Relaxed structures: P3221 SiO2(01-11) on P2/c MgWO4(010)

2 cells of SiO2(01-11) on 3 of MgWO4(010), with [2-1-10] along [001]; the film is strained by +2.2% and +0.6% in the plane and −0.3% along its normal. The learned potential PET-MAD placed the film on the substrate, for up to three pairs of terminations. DFT then relaxed up to 6 Å on each side of the interface, with the rest of the substrate held and the rest of the film rigid, and the same atoms of each slab alone.

The interface (24 Mg, 168 O, 36 Si and 24 W atoms), relaxed in r2SCAN+rVV10:
252
Lattice="0.0375 4.9075 0 -13.974 0 0 0 0 56" pbc="T T F"
O -10.507 2.796 7.201
O -5.849 2.796 7.201
O -1.191 2.796 7.201
O -12.739 4.578 7.198
O -8.081 4.578 7.198
O -3.423 4.578 7.198
Mg -9.313 1.234 7.747
Mg -4.655 1.234 7.747
Mg 0.003 1.234 7.747
W -11.625 3.686 8.26
W -6.967 3.686 8.26
W -2.309 3.686 8.26
O -10.621 0.274 8.78
O -5.963 0.274 8.78
O -1.305 0.274 8.78
O -12.662 2.193 8.782
O -8.004 2.193 8.782
O -3.346 2.193 8.782
O -10.602 2.739 9.964
O -5.944 2.739 9.964
O -1.286 2.739 9.964
O -12.637 4.63 9.96
O -7.979 4.63 9.96
O -3.321 4.63 9.96
W -11.635 1.23 10.431
W -6.977 1.23 10.431
W -2.319 1.23 10.431
Mg -9.288 3.682 11.223
Mg -4.63 3.682 11.223
Mg 0.028 3.682 11.223
O -10.448 0.475 11.533
O -5.79 0.475 11.533
O -1.132 0.475 11.533
O -12.828 1.978 11.532
O -8.17 1.978 11.532
O -3.512 1.978 11.532
O -10.42 2.936 12.892
O -5.762 2.936 12.892
O -1.104 2.936 12.892
O -12.813 4.426 12.892
O -8.155 4.426 12.892
O -3.497 4.426 12.892
Mg -9.307 1.227 13.169
Mg -4.649 1.227 13.169
Mg 0.009 1.227 13.169
W -11.617 3.681 14.001
W -6.959 3.681 14.001
W -2.301 3.681 14.001
O -10.629 0.318 14.429
O -5.971 0.318 14.429
O -1.313 0.318 14.429
O -12.642 2.136 14.429
O -7.984 2.136 14.429
O -3.326 2.136 14.429
O -10.61 2.771 15.639
O -5.952 2.771 15.639
O -1.294 2.771 15.639
O -12.624 4.59 15.639
O -7.966 4.59 15.639
O -3.308 4.59 15.639
W -11.636 1.227 16.067
W -6.978 1.227 16.067
W -2.32 1.227 16.067
Mg -9.288 3.681 16.899
Mg -4.63 3.681 16.899
Mg 0.028 3.681 16.899
O -10.439 0.482 17.176
O -5.781 0.482 17.176
O -1.123 0.482 17.176
O -12.832 1.972 17.176
O -8.174 1.972 17.176
O -3.516 1.972 17.176
O -10.42 2.936 18.543
O -5.762 2.936 18.543
O -1.104 2.936 18.543
O -12.813 4.426 18.543
O -8.155 4.426 18.543
O -3.497 4.426 18.543
Mg -9.307 1.227 18.821
Mg -4.649 1.227 18.821
Mg 0.009 1.227 18.821
W -11.617 3.681 19.652
W -6.959 3.681 19.652
W -2.301 3.681 19.652
O -10.629 0.318 20.08
O -5.971 0.318 20.08
O -1.313 0.318 20.08
O -12.642 2.136 20.08
O -7.984 2.136 20.08
O -3.326 2.136 20.08
O -10.61 2.771 21.291
O -5.952 2.771 21.291
O -1.294 2.771 21.291
O -12.624 4.59 21.291
O -7.966 4.59 21.291
O -3.308 4.59 21.291
W -11.636 1.227 21.718
W -6.978 1.227 21.718
W -2.32 1.227 21.718
Mg -9.288 3.681 22.55
Mg -4.63 3.681 22.55
Mg 0.028 3.681 22.55
O -10.439 0.482 22.827
O -5.781 0.482 22.827
O -1.123 0.482 22.827
O -12.832 1.972 22.827
O -8.174 1.972 22.827
O -3.516 1.972 22.827
O -10.422 2.929 24.168
O -5.743 2.936 24.215
O -1.139 2.92 24.248
O -12.819 4.399 24.186
O -8.118 4.425 24.199
O -3.501 4.435 24.225
Mg -13.924 1.213 24.468
Mg -9.296 1.239 24.489
Mg -4.669 1.231 24.498
W -2.351 3.649 25.336
W -11.61 3.662 25.299
W -6.95 3.679 25.319
O -10.609 0.284 25.678
O -1.324 0.33 25.749
O -12.64 2.127 25.721
O -5.917 0.273 25.773
O -7.931 2.13 25.752
O -3.356 2.152 25.83
O -10.525 2.724 26.88
O -12.627 4.579 26.931
O -7.941 4.584 26.939
O -5.883 2.714 27.01
O -1.259 2.762 26.97
O -3.215 4.547 27.037
W -11.584 1.196 27.364
W -6.951 1.206 27.447
W -2.096 1.162 27.381
Mg -9.234 3.663 28.087
Mg -4.614 3.719 28.094
Mg -13.851 3.595 28.241
O -10.483 0.319 28.409
O -0.903 0.477 28.4
O -5.853 0.342 28.543
O -8.104 2.005 28.512
O -12.587 2.083 28.497
O -3.358 1.662 28.821
O -0.883 3.155 29.785
O -8.976 4.109 30.166
Si -3.438 1.125 30.394
O -3.983 4.485 30.538
O -10.725 1.953 30.949
O -13.382 1.266 31.044
Si -0.729 2.244 31.033
O -6.484 3.749 31.023
O -4.593 2.026 31.08
O -2.044 1.24 31.166
Si -10.141 3.42 31.198
O -11.416 4.384 31.278
Si -4.943 3.54 31.482
Si -7.911 4.315 31.45
Si -11.91 1.009 31.577
O -7.741 0.779 32.295
O -0.65 3.131 32.401
O -8.965 3.424 32.356
O -4.874 3.683 33.095
O -11.906 1.168 33.188
Si -7.663 1.022 33.929
Si -0.655 3.508 33.946
O -3.568 1.671 34.154
O -10.577 4.04 34.23
O -6.209 1.662 34.27
Si -4.875 2.599 34.33
O -1.797 4.619 34.253
Si -11.903 0.088 34.393
O -13.195 4.082 34.423
O -8.82 1.994 34.475
O -7.91 4.495 34.65
O -1.014 2.174 34.798
Si -2.238 1.127 34.902
Si -9.202 3.51 34.892
O -11.774 0.96 35.73
O -4.769 3.413 35.73
O -2.604 0.97 36.472
O -9.572 3.424 36.472
Si -12.022 1.041 37.325
Si -5.016 3.495 37.325
O -8.033 1.558 37.485
O -1.027 4.011 37.485
O -13.254 2.046 37.617
O -6.249 4.5 37.617
Si -2.373 0.023 37.754
Si -9.341 2.477 37.754
O -5.425 2.045 37.903
O -12.394 4.498 37.903
O -10.651 1.554 38.015
O -3.645 4.008 38.015
Si -6.669 1.049 38.191
Si -13.637 3.503 38.191
O -2.127 0.96 39.043
O -9.095 3.413 39.043
O -6.931 0.97 39.784
O -13.899 3.424 39.784
Si -2.375 1.041 40.638
Si -9.343 3.495 40.638
O -12.359 1.558 40.798
O -5.354 4.011 40.798
O -3.607 2.046 40.93
O -10.575 4.5 40.93
Si -6.699 0.023 41.067
Si -13.667 2.477 41.067
O -9.752 2.045 41.215
O -2.746 4.498 41.215
O -1.003 1.554 41.328
O -7.972 4.008 41.328
Si -10.996 1.049 41.503
Si -3.99 3.503 41.503
O -6.453 0.96 42.355
O -13.422 3.413 42.355
O -11.257 0.97 43.097
O -4.251 3.424 43.097
Si -6.753 1.079 43.933
O -2.768 1.464 43.944
Si -13.722 3.532 43.933
O -9.736 3.918 43.944
O -7.897 2.157 44.118
O -0.891 4.611 44.118
Si -10.946 0.029 44.347
Si -3.941 2.483 44.347
O -0.18 2.119 44.536
O -7.148 4.573 44.536
Si -1.42 1.083 44.788
Si -8.388 3.537 44.788
O -5.362 1.605 44.858
O -12.33 4.058 44.858
O -10.473 0.975 45.525
O -3.468 3.429 45.525
O -1.811 1.002 46.319
O -8.779 3.455 46.319
Si -5.635 1.288 46.812
Si -12.603 3.742 46.812
O -7.182 1.53 46.878
O -0.176 3.984 46.878
O -12.133 2.251 46.988
O -5.127 4.704 46.988
Si -10.893 1.21 47.086
Si -3.887 3.663 47.086
O -4.594 2.267 47.508
O -11.562 4.72 47.508
Si -1.315 0.122 47.661
Si -8.283 2.576 47.661
O -9.636 1.648 47.934
O -2.63 4.102 47.934
O -0.691 0.912 48.815
O -7.659 3.366 48.815

The strained slab of P3221 SiO2(01-11) alone (72 O and 36 Si atoms), relaxed in r2SCAN+rVV10:
108
Lattice="0.0375 4.9075 0 -13.974 0 0 0 0 32" pbc="T T F"
O -1.931 1.828 6.66
O -8.9 4.282 6.66
O -10.755 2.074 7.403
O -3.749 4.528 7.403
O -13.362 1.317 7.505
O -6.356 3.771 7.505
Si -3.082 1.062 7.612
Si -10.05 3.516 7.612
O -4.364 2.032 7.738
O -11.332 4.486 7.738
Si -0.849 1.863 7.932
Si -7.817 4.317 7.932
Si -11.853 1.079 8.078
Si -4.848 3.533 8.078
O -7.656 0.746 8.838
O -1.919 0.921 8.787
O -0.65 3.2 8.838
O -8.887 3.376 8.787
O -11.938 1.177 9.692
O -4.932 3.631 9.692
Si -7.672 0.991 10.469
Si -0.666 3.445 10.469
O -3.61 1.585 10.726
O -10.579 4.039 10.726
Si -11.908 0.086 10.908
O -6.237 1.614 10.889
Si -4.902 2.54 10.908
O -13.205 4.068 10.889
O -8.854 1.969 10.965
O -1.848 4.423 10.965
O -0.967 2.011 11.176
O -7.936 4.465 11.175
Si -2.25 1.028 11.417
Si -9.219 3.482 11.417
O -11.771 0.947 12.258
O -4.765 3.401 12.258
O -2.601 0.958 13
O -9.569 3.412 13
Si -12.019 1.028 13.854
Si -5.013 3.482 13.854
O -8.029 1.545 14.013
O -1.024 3.999 14.013
O -13.251 2.034 14.145
O -6.245 4.488 14.145
Si -2.369 0.01 14.283
Si -9.338 2.464 14.283
O -5.422 2.032 14.431
O -12.39 4.486 14.431
O -10.648 1.541 14.543
O -3.642 3.995 14.543
Si -6.666 1.037 14.719
Si -13.634 3.49 14.719
O -2.124 0.947 15.571
O -9.092 3.401 15.571
O -6.927 0.958 16.312
O -13.896 3.412 16.312
Si -2.372 1.028 17.166
Si -9.34 3.482 17.166
O -12.356 1.545 17.326
O -5.35 3.999 17.326
O -3.604 2.034 17.458
O -10.572 4.488 17.458
Si -6.696 0.01 17.595
Si -13.664 2.464 17.595
O -9.749 2.032 17.743
O -2.743 4.486 17.743
O -1 1.541 17.856
O -7.968 3.995 17.856
Si -10.992 1.037 18.031
Si -3.987 3.49 18.031
O -6.45 0.947 18.883
O -13.418 3.401 18.883
O -11.254 0.958 19.625
O -4.248 3.412 19.625
Si -6.75 1.066 20.462
O -2.764 1.452 20.472
Si -13.718 3.52 20.462
O -9.732 3.905 20.472
O -7.894 2.145 20.646
O -0.888 4.598 20.646
Si -10.943 0.017 20.875
Si -3.937 2.47 20.875
O -0.176 2.106 21.064
O -7.144 4.56 21.064
Si -1.417 1.07 21.316
Si -8.385 3.524 21.316
O -5.359 1.592 21.386
O -12.327 4.046 21.386
O -10.47 0.963 22.053
O -3.464 3.417 22.053
O -1.808 0.989 22.847
O -8.776 3.443 22.847
Si -5.631 1.275 23.34
Si -12.6 3.729 23.34
O -7.179 1.518 23.406
O -0.173 3.972 23.406
O -12.13 2.238 23.516
O -5.124 4.692 23.516
Si -10.889 1.197 23.614
Si -3.883 3.651 23.614
O -4.591 2.254 24.036
O -11.559 4.708 24.036
Si -1.312 0.11 24.189
Si -8.28 2.563 24.189
O -9.632 1.635 24.462
O -2.627 4.089 24.462
O -0.688 0.9 25.343
O -7.656 3.353 25.343
